Relaxed point defects in HfO4Ba2 (I4/mmm)

Each is one defect in a periodic cell, named by the atoms that it adds and removes. Nearby atoms may have rearranged, and its site needn't be the most stable one. Unless it was free, the lattice is the bulk crystal's, which may come from another functional.

Ba in place of one O atom (Ba19Hf9O35, charge +1, atomic moments summing to 0.6 μB), loosely relaxed in r2SCAN+rVV10:
63
Lattice="-6.2269 -6.2269 -6.7157 -6.2269 6.2269 -6.7157 6.2269 -6.2269 -6.7157" pbc="T T T"
O -6.226 -6.056 -18.12
Ba -6.227 -6.2 -15.402
Ba -2.104 -6.203 -15.375
O -8.175 -4.151 -15.411
O -4.28 -4.153 -15.411
Ba -10.351 -2.099 -15.374
Ba -6.227 -2.104 -15.402
Ba -2.103 -2.101 -15.373
Hf -4.143 -8.292 -13.402
O -2.077 -8.346 -13.44
O -4.162 -6.238 -13.355
O -2.076 -4.152 -13.443
Hf 0 -4.15 -13.403
O -8.293 -2.067 -13.352
O -4.161 -2.067 -13.353
Hf -8.311 -0.011 -13.401
Hf -4.143 -0.01 -13.401
O -0.001 -6.238 -13.334
Hf -8.281 -4.152 -13.325
Hf -4.173 -4.152 -13.326
O 0 -2.063 -13.339
O -6.227 -4.152 -13.054
Ba -6.227 -1.592 -11.499
Ba -2.055 -10.378 -11.4
O -0.001 -8.47 -11.401
Ba -2.068 -6.234 -11.422
Ba -2.07 -2.072 -11.422
O -3.889 -4.159 -11.273
O -0.001 -4.147 -11.314
O -8.32 0.056 -11.319
O -4.134 0.056 -11.319
Ba -6.23 -4.144 -9.994
O -2.012 -6.272 -8.763
O 2.013 -6.273 -8.763
O -2.01 -2.034 -8.764
O 2.01 -2.033 -8.764
O -6.227 -1.789 -8.794
O -6.226 2.073 -8.766
Ba 0 -4.151 -8.674
Ba -4.124 0.022 -8.658
Ba -3.644 -4.152 -8.589
Ba 3.643 -4.153 -8.589
O -4.15 -6.183 -6.724
O 0 -6.166 -6.711
O 4.151 -6.185 -6.723
O -1.998 -4.151 -6.651
O 1.998 -4.151 -6.651
Hf -6.227 -2.051 -6.748
O -4.15 -2.12 -6.723
Hf -2.084 -2.066 -6.686
O 0 -2.135 -6.709
O -4.151 2.075 -6.727
O -2.065 -0.01 -6.641
Ba 0 -0.476 -4.784
Ba -4.173 -4.15 -4.685
Ba 0 -4.149 -4.703
Ba -4.159 -0.007 -4.707
Ba -4.157 4.157 -4.706
O -2.091 -2.125 -4.604
O 2.091 -2.127 -4.603
O -2.34 2.068 -4.558
O 0.001 -0.279 -2.084
Hf 0 -0.022 -0.034

Ba in place of one O atom (Ba19Hf9O35, charge -3, atomic moments summing to 0.6 μB), loosely relaxed in r2SCAN+rVV10:
63
Lattice="-6.2269 -6.2269 -6.7157 -6.2269 6.2269 -6.7157 6.2269 -6.2269 -6.7157" pbc="T T T"
O -6.228 -6.221 -18.069
Ba -6.228 -6.2 -15.402
Ba -2.072 -6.225 -15.371
O -8.15 -4.147 -15.429
O -4.309 -4.149 -15.433
Ba -6.227 -2.109 -15.395
Ba -2.069 -2.087 -15.362
O -2.071 -4.152 -13.502
Hf -4.142 -8.287 -13.4
O -2.102 -8.337 -13.425
O -4.163 -6.236 -13.374
Hf -0.001 -4.152 -13.403
O -8.299 -2.079 -13.354
O -4.157 -2.077 -13.355
Hf -8.313 -0.019 -13.402
Hf -4.14 -0.015 -13.401
O -0.001 -6.231 -13.314
Hf -8.284 -4.155 -13.326
Hf -4.17 -4.156 -13.327
O 0 -2.063 -13.337
O -6.226 -4.165 -13.124
Ba -6.225 -1.6 -11.479
Ba -2.032 -6.259 -11.434
Ba -2.044 -2.059 -11.427
O 0 -8.309 -11.336
O -3.834 -4.2 -11.329
O -0.003 -4.14 -11.305
O -8.343 0.046 -11.313
O -4.121 0.063 -11.314
Ba -6.201 -4.096 -9.944
O -1.982 -6.331 -8.769
O 1.986 -6.307 -8.77
O -1.962 -1.992 -8.768
O 1.977 -2.008 -8.768
O -6.225 2.078 -8.781
Ba 0.005 -4.147 -8.685
O -6.261 -1.72 -8.724
Ba -4.167 -0.008 -8.659
Ba 3.621 -4.153 -8.626
Ba -3.583 -4.149 -8.617
Ba -4.161 4.145 -8.65
Hf -6.228 -6.1 -6.755
O -4.156 2.074 -6.773
O -4.134 -6.204 -6.729
O 0 -6.175 -6.7
O 4.131 -6.201 -6.722
O 1.959 -4.15 -6.661
Hf -6.229 -2.207 -6.744
O -4.13 -2.105 -6.725
Hf -2.085 -2.058 -6.687
O 0 -2.113 -6.681
O -2.068 -0.005 -6.661
O -1.949 -4.151 -6.645
Ba -0.004 -0.43 -4.765
Ba -4.121 -4.154 -4.669
Ba 4.126 -4.155 -4.669
Ba 0.001 -4.141 -4.661
Ba -4.2 -0.027 -4.724
Ba -4.191 4.17 -4.718
O -2.102 -2.093 -4.595
O 2.09 -2.106 -4.595
O -2.375 2.034 -4.601
O -0.021 -0.321 -2.049

Ba in place of one O atom (Ba19Hf9O35, charge -5, atomic moments summing to 0.6 μB), loosely relaxed in r2SCAN+rVV10:
63
Lattice="-6.2269 -6.2269 -6.7157 -6.2269 6.2269 -6.7157 6.2269 -6.2269 -6.7157" pbc="T T T"
O -6.231 -6.194 -18.058
Ba -6.23 -6.173 -15.425
Ba -2.073 -6.212 -15.391
O -8.227 -4.155 -15.421
O -4.238 -4.158 -15.435
Ba -6.231 -2.137 -15.424
Ba -2.072 -2.1 -15.386
O -2.065 -4.152 -13.472
Hf -4.145 -8.29 -13.404
O -2.11 -8.313 -13.43
O -4.166 -6.234 -13.37
Hf 0.002 -4.151 -13.389
O -8.304 -2.075 -13.352
O -4.161 -2.076 -13.368
Hf -8.311 -0.01 -13.403
Hf -4.146 -0.013 -13.404
O -0.011 -6.229 -13.301
Hf -8.299 -4.154 -13.327
Hf -4.163 -4.153 -13.335
O -0.01 -2.068 -13.312
O -6.236 -4.157 -13.233
Ba -6.228 -1.599 -11.458
Ba -2.035 -6.277 -11.417
O -3.853 -4.173 -11.361
Ba -10.41 -2.022 -11.429
Ba -2.039 -2.032 -11.417
Ba -2.052 -10.374 -11.346
O 0 -8.334 -11.336
O 0.033 -4.145 -11.292
O -8.35 0.066 -11.31
O -4.122 0.084 -11.322
Ba -6.17 -4.123 -9.946
O -1.961 -6.364 -8.765
O 1.978 -6.331 -8.774
O -1.947 -1.953 -8.764
O 1.97 -1.984 -8.769
O -6.234 2.071 -8.766
Ba 0 -4.154 -8.682
O -6.249 -1.739 -8.72
Ba -4.162 0.001 -8.684
Ba -4.155 4.141 -8.68
Ba -3.556 -4.151 -8.629
Ba 3.606 -4.155 -8.623
Hf -6.228 -6.058 -6.764
Hf -6.226 -2.248 -6.759
O -4.165 2.074 -6.765
O -4.13 -6.205 -6.714
O -0.002 -6.187 -6.707
O 4.119 -6.222 -6.724
O 1.938 -4.15 -6.668
O -4.127 -2.1 -6.712
Hf -2.082 -2.066 -6.688
O 0 -2.107 -6.691
O -1.926 -4.151 -6.637
O -2.074 -0.004 -6.645
Ba -0.005 -0.441 -4.737
Ba -4.191 -0.057 -4.717
Ba -4.169 -4.152 -4.628
Ba 0.001 -4.145 -4.631
O -2.114 -2.121 -4.591
O 2.095 -2.13 -4.606
O -2.384 2.054 -4.619
O -0.013 -0.319 -2.024

Ba in place of one Hf atom (Ba19Hf8O36, charge -2), loosely relaxed in r2SCAN+rVV10:
63
Lattice="-6.2269 -6.2269 -6.7157 -6.2269 6.2269 -6.7157 6.2269 -6.2269 -6.7157" pbc="T T T"
Ba -2.044 -10.24 -15.482
O -4.051 -8.328 -15.506
O -8.289 -4.161 -15.514
O -4.162 -4.177 -15.516
Ba -2.06 -2.235 -15.48
Ba -2.065 -6.241 -15.402
Ba -6.264 -2.039 -15.418
Ba -10.411 -1.936 -15.394
Ba -6.227 -6.198 -15.298
O -2.083 -4.218 -13.454
O -4.151 -2.078 -13.48
Hf -4.14 -8.295 -13.447
O -2.073 -8.25 -13.418
Hf 0.017 -8.233 -13.37
O -4.156 -6.222 -13.4
Hf -8.313 -4.13 -13.432
O -6.223 -4.108 -13.387
Hf -4.148 -4.136 -13.424
O -8.274 -2.075 -13.428
Hf -8.264 0.009 -13.391
O -10.22 0.033 -13.314
O -6.212 -0.013 -13.269
Ba -0.249 0.009 -13.269
O 0.051 -10.122 -12.948
Ba -6.229 -6.208 -11.509
Ba -6.2 -2.086 -11.452
O -3.835 0.012 -11.462
Ba -2.166 -10.241 -11.385
Ba -2.071 -6.197 -11.421
O -0.016 -4.146 -11.392
Ba -2.086 -2.166 -11.382
O -0.062 -7.998 -11.266
O -8.292 -4.13 -11.349
O -4.119 -4.084 -11.346
O -8.232 -0.007 -11.277
O -0.02 -0.609 -10.876
O -5.854 -6.12 -9.122
O 1.526 -6.167 -8.893
O -6.209 1.817 -8.897
O -2.025 -6.185 -8.766
O -6.192 -2.153 -8.762
O -2.187 -2.118 -8.774
Ba -0.037 -4.098 -8.732
Ba -4.113 -0.008 -8.723
Ba -4.187 -4.211 -8.635
O 3.825 -6.236 -7.614
O -6.217 3.918 -7.077
Hf 2.042 -6.216 -6.837
Hf -6.206 2.016 -6.756
O -2.017 -4.13 -6.669
O 2.073 -4.135 -6.734
Hf -2.085 -2.065 -6.716
O 0.01 -2.059 -6.745
O -6.195 -0.001 -6.749
O -2.085 0.01 -6.723
O -4.13 2.033 -6.718
O -4.133 -2.022 -6.637
Ba 0.031 -4.143 -4.757
Ba -4.058 -4.162 -4.726
Ba -4.184 0.028 -4.693
Ba -4.182 4.163 -4.735
O -2.045 -2.093 -4.632
O 2.115 -2.135 -4.635

Ba in place of one Hf atom (Ba19Hf8O36, charge -1, atomic moments summing to 0.9 μB), loosely relaxed in r2SCAN+rVV10:
63
Lattice="-6.2269 -6.2269 -6.7157 -6.2269 6.2269 -6.7157 6.2269 -6.2269 -6.7157" pbc="T T T"
O -6.011 -6.242 -17.639
Ba -2.038 -10.173 -15.484
O -4.12 -8.31 -15.501
O -4.135 -4.155 -15.498
Ba -2.054 -2.297 -15.491
Ba -2.085 -6.229 -15.406
Ba -6.276 -2.091 -15.404
Ba -10.403 -1.99 -15.363
O -4.146 -2.08 -13.452
O -2.077 -8.244 -13.42
O -4.167 -6.228 -13.367
Hf -4.149 -4.15 -13.424
O -2.08 -4.214 -13.417
O -6.221 -4.138 -13.394
O -8.282 -2.084 -13.405
O -10.274 -0.01 -13.38
Hf -8.302 0.002 -13.384
O -0.006 -6.225 -13.287
Ba -0.389 -0.012 -13.252
O -6.212 0.002 -13.246
Ba -6.222 -2.085 -11.455
O -3.672 0.003 -11.505
Ba -2.109 -10.21 -11.373
Ba -2.075 -6.227 -11.416
Ba -2.129 -2.24 -11.366
O -0.024 -8.307 -11.31
O -8.277 -4.108 -11.342
O -4.109 -4.08 -11.328
O -0.013 -4.086 -11.333
O -8.279 -0.007 -11.291
O -5.921 -6.197 -9.075
O 1.546 -6.223 -8.874
O -1.993 -6.218 -8.763
O -2.09 -2.076 -8.781
O -6.208 -1.905 -8.819
O -6.217 1.833 -8.839
O -2.083 2.07 -8.786
Ba -0.044 -4.131 -8.694
Ba -4.106 0.002 -8.74
Ba -4.194 -4.225 -8.628
Ba -0.003 0.002 -8.528
O 3.787 -6.234 -7.753
O -6.163 3.927 -6.953
Hf 2.029 -6.226 -6.805
O -6.13 -3.936 -6.803
O -2.062 -4.141 -6.68
O 2.087 -4.148 -6.731
Hf -2.089 -2.08 -6.701
O 0.009 -2.091 -6.693
Hf 2.08 -2.079 -6.712
Hf -6.204 -2.004 -6.702
O -4.127 -1.966 -6.679
O -2.064 0.002 -6.694
Hf -6.204 2.007 -6.715
O -4.13 1.982 -6.689
Hf -2.089 2.083 -6.707
Ba -4.195 -4.19 -4.756
Ba -0.02 -0.002 -4.773
Ba -4.186 4.183 -4.751
Ba 0.002 -4.142 -4.739
Ba -4.14 0.005 -4.693
O -2.034 -2.102 -4.625
O 2.12 -2.143 -4.617

Hf in place of one O atom (Ba18Hf10O35, charge +2), loosely relaxed in r2SCAN+rVV10:
63
Lattice="-6.2269 -6.2269 -6.7157 -6.2269 6.2269 -6.7157 6.2269 -6.2269 -6.7157" pbc="T T T"
Ba -2.054 -10.327 -15.452
O -4.07 -8.357 -15.528
Ba -2.061 -6.228 -15.459
O -4.068 -4.102 -15.529
Ba -2.054 -2.128 -15.451
Ba -5.942 -6.227 -15.397
Ba -6.107 -2.044 -15.425
O -8.29 -2.104 -13.644
Hf -4.158 -8.294 -13.463
O -2.064 -8.204 -13.459
O -4.165 -6.228 -13.484
O -2.064 -4.252 -13.459
Hf -4.158 -4.161 -13.464
O -6.221 -4.098 -13.545
O -0.041 -10.369 -13.411
O -4.076 -2.078 -13.38
O -0.042 -2.086 -13.413
O -6.152 -0.001 -13.426
O -10.404 -0.001 -13.336
Hf -4.068 -0.001 -13.323
Hf -0.027 0 -13.335
O -2.005 0 -12.754
Ba -2.064 -9.871 -11.511
Ba -2.066 -6.226 -11.479
Ba -2.065 -2.582 -11.511
Ba -6.238 -2.093 -11.486
O -4.223 -8.195 -11.363
O 0.071 -8.202 -11.371
O -4.223 -4.258 -11.363
O 0.073 -4.25 -11.371
O -8.271 -4.096 -11.442
O -8.238 0.002 -11.426
O -4.069 -0.01 -11.204
Hf -1.918 0.002 -10.464
O -2.117 -1.536 -8.962
O -2.114 1.532 -8.96
O -2.089 -6.23 -8.849
O -6.249 -2.106 -8.824
O -6.251 2.102 -8.825
O 2.337 -6.227 -8.666
Ba -4.239 -4.205 -8.69
Ba 0.121 -4.185 -8.709
Ba -4.239 4.204 -8.69
Ba -4.389 -0.001 -8.623
O -2.063 -4.124 -6.93
Hf -2.053 -6.228 -6.781
O -4.134 -2.102 -6.799
O 0.006 -2.13 -6.829
Hf -2.062 -2.026 -6.78
Hf -2.061 2.024 -6.779
O -4.134 2.101 -6.801
O 2.151 -4.151 -6.66
Hf -6.202 -2.065 -6.749
O -6.217 -0.001 -6.744
Hf -6.202 2.064 -6.75
O -2.062 -0.001 -6.574
Ba -4.095 -4.089 -4.765
Ba -0.012 -4.134 -4.771
Ba -4.093 4.089 -4.765
O -2.044 -2.133 -4.726
Ba -4.128 0 -4.72
Ba -0.006 -0.001 -4.74
O -0.157 0 -1.944

Hf in place of one O atom (Ba18Hf10O35, charge +4), loosely relaxed in r2SCAN+rVV10:
63
Lattice="-6.2269 -6.2269 -6.7157 -6.2269 6.2269 -6.7157 6.2269 -6.2269 -6.7157" pbc="T T T"
Ba -2.062 -10.307 -15.467
O -4.103 -8.333 -15.535
Ba -2.065 -6.227 -15.464
O -4.105 -4.125 -15.536
Ba -2.063 -2.151 -15.466
Ba -6.121 -2.033 -15.411
Ba -5.966 -6.229 -15.291
O -6.23 -4.121 -13.56
O -8.285 -2.11 -13.612
Hf -4.154 -8.295 -13.473
O -2.058 -8.208 -13.494
Hf -4.154 -4.161 -13.475
O -2.059 -4.25 -13.496
O -0.038 -10.385 -13.377
O -4.149 -6.228 -13.445
O 0.008 -6.228 -13.409
O -4.063 -2.076 -13.382
O -0.037 -2.071 -13.38
O -10.425 -0.001 -13.356
O -6.145 -0.001 -13.404
Hf -4.065 -0.001 -13.379
Hf -0.048 -0.002 -13.419
O -2.029 -0.004 -12.783
Ba -2.036 -9.838 -11.552
Ba -2.031 -2.622 -11.558
Ba -2.07 -6.227 -11.47
Ba -10.321 -2.088 -11.474
Ba -6.209 -2.07 -11.465
O -4.194 -8.239 -11.38
O 0.071 -8.24 -11.372
Ba -6.19 -6.224 -11.427
O -4.193 -4.214 -11.382
O 0.074 -4.217 -11.373
O -8.276 -4.082 -11.424
O -8.26 -0.002 -11.423
O -4.029 0.002 -11.163
Hf -2.133 0.006 -10.382
O -2.098 -1.512 -9.137
O -2.098 1.516 -9.129
O -2.069 -6.229 -8.834
O -6.227 -2.118 -8.809
O -6.228 2.113 -8.81
O 2.295 -6.227 -8.681
Ba -4.2 -4.193 -8.701
Ba 0.101 -4.194 -8.695
Ba -4.203 4.191 -8.702
Ba -4.46 -0.001 -8.549
O -2.057 -4.117 -6.895
Hf -2.056 -6.226 -6.773
O -4.116 -2.096 -6.815
O -0.003 -2.107 -6.844
O -4.116 2.094 -6.815
O 2.165 -4.154 -6.668
Hf -6.192 -2.069 -6.746
Hf -2.057 -2.043 -6.685
Hf -2.057 2.042 -6.683
Hf -6.193 2.067 -6.746
O -2.047 0 -6.626
Ba -4.089 -4.138 -4.759
Ba 0.02 -4.162 -4.747
O -2.045 -2.144 -4.71
Ba -4.147 -0.002 -4.693
O -0.15 0 -1.974

Hf in place of one O atom (Ba18Hf10O35, charge +6), loosely relaxed in r2SCAN+rVV10:
63
Lattice="-6.2269 -6.2269 -6.7157 -6.2269 6.2269 -6.7157 6.2269 -6.2269 -6.7157" pbc="T T T"
O -6.046 -6.282 -17.989
O -8.268 -4.132 -15.582
O -4.055 -4.077 -15.562
Ba -2.004 -6.128 -15.465
Ba -10.303 -2.115 -15.506
Ba -6.174 -2.085 -15.517
Ba -2.1 -2.082 -15.488
Ba -1.988 -10.392 -15.44
Ba -6.166 -5.947 -15.305
O -2.083 -8.292 -13.673
Hf -8.242 -4.19 -13.557
O -8.224 -2.032 -13.55
O -4.222 -2.03 -13.554
O -4.086 -6.212 -13.541
O -6.182 -4.104 -13.488
Hf -4.114 -4.14 -13.521
O -2.055 -0.043 -13.462
Hf -4.147 -8.275 -13.433
O -2.03 -4.021 -13.379
Hf -0.13 -0.002 -13.383
O 0.204 -1.996 -12.981
Ba -2.637 -2.075 -11.567
Ba -2.071 -10.297 -11.488
O -4.076 -8.312 -11.46
O -0.019 -8.251 -11.458
Ba -2.069 -6.201 -11.481
Ba -9.69 -2.262 -11.522
Ba -6.17 -2.112 -11.52
O -8.597 0.068 -11.547
Ba -6.165 -6.169 -11.437
O -8.129 -4.231 -11.413
O -4.214 -4.119 -11.414
O -4.182 0.078 -11.439
O 0.065 -3.909 -11.217
Hf 0.097 -1.986 -10.569
O -1.391 -1.988 -9.295
O 1.542 -2.036 -9.21
O 2.1 -6.194 -8.855
O -6.235 -2.033 -8.882
O -2.366 -6.193 -8.759
Ba -4.193 -4.143 -8.759
Ba -4.168 0.087 -8.739
O -6.216 2.262 -8.731
O -5.921 -6.334 -8.604
Ba 0.026 -4.315 -8.599
O 2.129 -4.107 -6.863
O -4.09 -2.021 -6.94
O -2.027 -0.01 -6.853
Hf -1.907 -6.19 -6.795
Hf 2.086 -6.177 -6.813
O -2.122 -4.121 -6.838
Hf -6.195 -2.02 -6.795
O 0.022 -6.186 -6.726
O -6.125 -4.196 -6.692
Hf -2.023 -2.05 -6.669
O 0.025 -2.091 -6.712
O -6.215 0.088 -6.708
Hf -6.18 2.149 -6.712
O -4.093 2.108 -6.703
Ba -4.113 0.018 -4.784
Ba -4.13 -4.054 -4.736
Ba 0.069 -4.102 -4.724
O -2.093 -2.041 -4.713

Hf in place of one O atom (Ba18Hf10O35, charge -2, atomic moments summing to 1.2 μB), loosely relaxed in r2SCAN+rVV10:
63
Lattice="-6.2269 -6.2269 -6.7157 -6.2269 6.2269 -6.7157 6.2269 -6.2269 -6.7157" pbc="T T T"
O -6.038 -6.207 -18.174
Ba -6.274 -6.07 -15.566
Ba -6.273 -2.232 -15.566
O -4.016 -8.308 -15.519
Ba -2.053 -6.212 -15.463
O -4.099 -4.151 -15.524
Ba -2.057 -2.091 -15.463
Ba -10.444 -1.977 -15.372
Hf -4.143 -8.294 -13.462
O -4.035 -6.231 -13.511
Hf -4.112 -4.15 -13.46
O -2.049 -4.149 -13.456
O -4.036 -2.068 -13.511
O -6.205 -4.149 -13.443
O -8.321 -2.079 -13.439
O -2.035 -8.588 -13.212
Hf -0.813 -10.374 -11.971
O 0.189 -8.317 -11.458
Ba -2.02 -6.331 -11.49
Ba -6.212 -6.201 -11.498
Ba -6.212 -2.097 -11.498
Ba -10.384 -2.022 -11.455
Ba -2.019 -1.968 -11.49
O -4.306 -8.064 -11.373
O 0.019 -4.151 -11.358
O -4.15 -4.148 -11.392
O -4.309 -0.229 -11.372
O -8.266 -0.029 -11.42
O -8.3 -4.149 -11.313
Ba -3.27 2.081 -10.854
O -2.042 -6.271 -8.875
O -6.276 -2.037 -8.894
O -2.038 -2.029 -8.874
O 2.21 -6.219 -8.804
Ba 0.035 -4.15 -8.756
Ba -4.003 -4.15 -8.806
O -6.19 2.077 -8.84
Ba 4.127 -4.15 -8.711
Ba -4.205 -0.098 -8.656
O -2.12 2.069 -8.661
O -4.084 -6.205 -6.854
O -4.084 -2.092 -6.858
Hf -2.023 -6.261 -6.803
O 0.027 -6.284 -6.819
Hf -6.133 -6.14 -6.84
O -1.985 -4.15 -6.818
Hf -6.131 -2.158 -6.841
Hf -2.021 -2.039 -6.801
O 0.029 -2.016 -6.818
Hf 2.084 -6.232 -6.746
O 1.864 -4.15 -6.669
O -6.254 -0.014 -6.746
O -2.092 0.005 -6.717
Hf -6.223 2.077 -6.716
O -4.165 2.078 -6.671
Hf -2.089 2.077 -6.665
O -6.254 4.168 -6.746
O 4.191 -5.94 -6.496
Ba -3.957 -4.15 -4.718
Ba -0.257 -4.154 -4.749
O -2.038 -2.046 -4.703
Ba -4.157 -0.05 -4.739
O -0.054 -0.044 -2.178

Hf in place of one O atom (Ba18Hf10O35, charge -4), loosely relaxed in r2SCAN+rVV10:
63
Lattice="-6.2269 -6.2269 -6.7157 -6.2269 6.2269 -6.7157 6.2269 -6.2269 -6.7157" pbc="T T T"
Ba -2.059 -6.228 -15.454
O -4.077 -4.045 -15.495
Ba -6.236 -2.129 -15.453
O -8.379 -3.964 -15.36
Ba -10.316 -2.073 -15.436
Ba -2.068 -2.053 -15.379
Hf -4.145 -8.298 -13.451
O -4.094 -6.228 -13.508
Hf -4.146 -4.158 -13.451
O -2.064 -8.31 -13.425
Hf -8.312 -4.138 -13.354
O -6.219 -4.108 -13.413
O -2.065 -4.147 -13.424
O -8.278 -2.061 -13.352
O -4.146 -2.076 -13.383
Hf -8.258 -0.002 -13.423
Hf -4.121 -0.001 -13.373
O -2.028 0.001 -13.355
Ba -6.209 -6.228 -11.48
Ba -2.035 -6.227 -11.473
O 0.024 -8.196 -11.38
O -4.221 -8.142 -11.365
O -4.225 -4.311 -11.365
O 0.022 -4.254 -11.381
Ba -6.225 -2.063 -11.426
O -8.248 0 -11.355
O -4.472 0.001 -11.355
Ba -2.312 -2.314 -11.198
Hf -0.898 0.006 -11.239
O -2.032 -6.231 -8.832
O 2.162 -6.228 -8.775
O 2.148 -2.184 -8.778
O -6.235 -1.946 -8.847
Ba -4.059 -0.001 -8.76
O -6.234 1.946 -8.847
Ba -4.091 -4.155 -8.722
Ba 4.16 -4.176 -8.662
Ba -0.009 -4.1 -8.736
O -2.148 -2.268 -8.644
Ba -0.053 -0.003 -8.605
O -6.078 -4.085 -7.034
O -6.082 4.084 -7.03
Hf -6.125 -6.227 -6.869
O -4.077 -6.23 -6.838
O 0.024 -6.228 -6.834
Hf -6.213 -2.077 -6.76
O -6.251 -0.001 -6.757
Hf -6.213 2.076 -6.76
O 2.081 -4.152 -6.667
O 0.009 -2.122 -6.696
O -4.144 -2.015 -6.679
O -2.08 -0.001 -6.676
O -4.145 2.015 -6.678
O -2.053 -4.17 -6.637
Hf -2.085 -2.092 -6.639
Ba 0.001 -4.166 -4.71
Ba -4.225 -4.144 -4.705
Ba -4.171 0 -4.725
Ba -4.226 4.143 -4.703
O -2.049 -2.02 -4.563
O -2.05 2.019 -4.563
Ba 3.911 -3.915 -4.482
O -0.103 0.002 -2.233

Hf in place of one O atom (Ba18Hf10O35, charge +3, atomic moments summing to 0.7 μB), loosely relaxed in r2SCAN+rVV10:
63
Lattice="-6.2269 -6.2269 -6.7157 -6.2269 6.2269 -6.7157 6.2269 -6.2269 -6.7157" pbc="T T T"
Ba -2.057 -10.314 -15.457
O -4.086 -8.346 -15.534
Ba -2.06 -6.228 -15.462
O -4.085 -4.111 -15.534
Ba -2.057 -2.141 -15.457
Ba -6.11 -2.033 -15.416
Ba -5.942 -6.227 -15.342
O -6.225 -4.114 -13.56
O -8.285 -2.107 -13.635
Hf -4.156 -8.294 -13.468
O -2.061 -8.21 -13.477
O -4.15 -6.228 -13.468
Hf -4.156 -4.16 -13.468
O -2.062 -4.246 -13.477
O -0.037 -10.378 -13.392
O -4.07 -2.076 -13.375
O -0.037 -2.078 -13.394
O -10.409 -0.001 -13.356
O -6.143 -0.001 -13.403
Hf -0.038 -0.001 -13.384
Hf -4.058 -0.001 -13.348
O -2.011 -0.002 -12.785
Ba -2.057 -9.849 -11.529
Ba -2.066 -6.227 -11.48
Ba -2.056 -2.606 -11.53
Ba -10.315 -2.12 -11.485
Ba -6.23 -2.089 -11.48
O -4.217 -8.219 -11.372
O 0.06 -8.222 -11.371
Ba -6.212 -6.227 -11.45
O -4.218 -4.234 -11.372
O 0.062 -4.233 -11.372
O -8.27 -4.091 -11.438
O -8.253 0.001 -11.427
O -4.012 0 -11.173
Hf -2.028 -0.001 -10.401
O -2.116 -1.525 -9.017
O -2.116 1.522 -9.017
O -2.074 -6.229 -8.847
O -6.241 -2.112 -8.818
O -6.242 2.107 -8.819
O 2.319 -6.227 -8.669
Ba -4.223 -4.198 -8.694
Ba 0.118 -4.196 -8.7
Ba -4.223 4.196 -8.694
Ba -4.432 -0.002 -8.586
O -2.058 -4.121 -6.92
Hf -2.052 -6.227 -6.781
O -4.128 -2.097 -6.805
O 0.002 -2.114 -6.845
O -4.128 2.095 -6.806
O 2.157 -4.152 -6.659
Hf -6.198 -2.068 -6.747
Hf -2.06 -2.033 -6.741
O -6.222 -0.001 -6.717
Hf -2.06 2.031 -6.74
Hf -6.198 2.066 -6.748
O -2.058 -0.001 -6.591
Ba -4.088 -4.108 -4.769
Ba -0.004 -4.138 -4.765
O -2.043 -2.136 -4.723
Ba -4.138 -0.001 -4.712
O -0.15 -0.001 -1.965

Hf in place of one O atom (Ba18Hf10O35, charge +5, atomic moments summing to 0.4 μB), loosely relaxed in r2SCAN+rVV10:
63
Lattice="-6.2269 -6.2269 -6.7157 -6.2269 6.2269 -6.7157 6.2269 -6.2269 -6.7157" pbc="T T T"
O -6.083 -6.317 -17.965
O -8.288 -4.128 -15.576
O -4.071 -4.099 -15.567
Ba -2.007 -10.392 -15.453
Ba -1.997 -6.139 -15.452
Ba -10.31 -2.06 -15.49
Ba -6.186 -2.07 -15.515
Ba -2.087 -2.064 -15.489
Ba -6.187 -5.956 -15.304
O -2.083 -8.286 -13.666
O -8.192 -2.033 -13.564
O -4.218 -2.038 -13.557
O -4.1 -6.217 -13.546
Hf -8.254 -4.163 -13.538
O -6.19 -4.115 -13.476
Hf -4.124 -4.145 -13.525
Hf -4.147 -8.274 -13.419
O -2.042 -4.045 -13.397
O -2.039 -0.026 -13.426
Hf -0.058 -0.009 -13.408
O 0.105 -2.023 -12.968
Ba -9.725 -2.108 -11.584
Ba -2.642 -2.075 -11.574
Ba -2.049 -10.317 -11.487
O -4.057 -8.292 -11.453
O 0.003 -8.26 -11.456
Ba -2.056 -6.197 -11.491
Ba -6.19 -2.08 -11.515
O -8.325 0.082 -11.46
Ba -6.183 -6.167 -11.44
O -8.175 -4.174 -11.416
O -4.212 -4.141 -11.415
O -4.193 0.07 -11.429
O 0.046 -3.944 -11.215
Hf 0.068 -2.019 -10.56
O -1.414 -2.013 -9.274
O 1.531 -2.051 -9.231
O 2.131 -6.198 -8.852
O -6.221 -2.038 -8.875
O -2.206 -6.184 -8.823
O -6.073 -6.338 -8.681
Ba -4.172 -4.179 -8.741
Ba -4.161 0.081 -8.735
O -6.204 2.254 -8.729
Ba 0.032 -4.339 -8.586
O -4.086 -2.035 -6.945
Hf -1.948 -6.18 -6.804
O 0.027 -6.19 -6.759
Hf 2.098 -6.177 -6.808
O -2.098 -4.112 -6.832
O 2.127 -4.104 -6.84
Hf -6.191 -2.037 -6.793
O -2.043 0.001 -6.833
O -6.159 -4.183 -6.71
O 0.027 -2.077 -6.706
Hf -2.023 -2.047 -6.671
O -6.201 0.082 -6.711
Hf -6.188 2.148 -6.707
O -4.106 2.142 -6.705
Ba -4.122 -4.118 -4.762
Ba -4.115 0.039 -4.777
Ba 0.046 -4.13 -4.72
O -2.112 -2.043 -4.716
